Relaxed point defects in LaBa3B24 (Im-3m)

Each is one defect in a periodic cell, named by the atoms that it adds and removes. Nearby atoms may have rearranged, and its site needn't be the most stable one. Unless it was free, the lattice is the bulk crystal's, which may come from another functional.

One interstitial H atom (B48Ba6HLa2), relaxed in r2SCAN with the lattice free:
57
Lattice="-8.4745 0.0009 0.0037 0.0009 -8.4745 -0.0009 -8.4774 -8.4728 8.4774" pbc="T T T"
Ba -4.225 -8.455 0.014
La -0.029 -8.442 0.023
Ba -4.233 -4.249 0.005
Ba -0.071 -4.301 0.065
B -6.363 -6.356 0.863
B -2.129 -6.363 0.865
B -6.35 -2.108 0.881
B -2.124 -2.12 0.863
B -5.101 -10.596 2.127
B -6.362 -9.334 2.127
B -2.125 -9.342 2.119
B -6.362 -7.613 2.119
B -2.128 -7.617 2.121
B -9.346 -6.362 2.126
B -7.617 -6.36 2.122
B -5.108 -6.358 2.121
B -3.384 -6.361 2.121
B -6.362 -5.101 2.12
B -2.129 -5.105 2.123
B -6.36 -3.378 2.119
B -2.127 -3.376 2.121
B -9.344 -2.119 2.122
B -7.62 -2.118 2.118
B -3.381 -2.121 2.119
B -10.599 -10.595 3.377
B -6.363 -10.595 3.372
B -10.603 -6.36 3.381
B -6.361 -6.359 3.375
Ba -8.495 -8.454 4.222
Ba -4.241 -8.475 4.234
La -4.199 -4.275 4.192
Ba -8.486 -4.248 4.23
B -10.609 -10.595 5.098
B -6.361 -10.593 5.093
B -10.602 -6.357 5.105
B -6.362 -6.367 5.096
B -6.347 -13.592 6.341
B -6.276 -11.889 6.269
B -9.361 -10.582 6.346
B -7.657 -10.512 6.275
B -10.6 -13.575 6.358
B -10.599 -11.851 6.356
B -13.574 -10.592 6.358
B -11.854 -10.595 6.36
B -10.608 -9.334 6.359
B -6.364 -9.331 6.357
B -10.601 -7.612 6.359
B -6.366 -7.611 6.36
B -13.578 -6.366 6.36
B -11.856 -6.358 6.358
B -9.344 -6.356 6.36
B -7.621 -6.354 6.356
H -7.203 -11.438 7.197
B -14.837 -14.828 7.617
B -10.602 -14.833 7.614
B -10.598 -10.592 7.616
B -14.756 -10.511 7.655
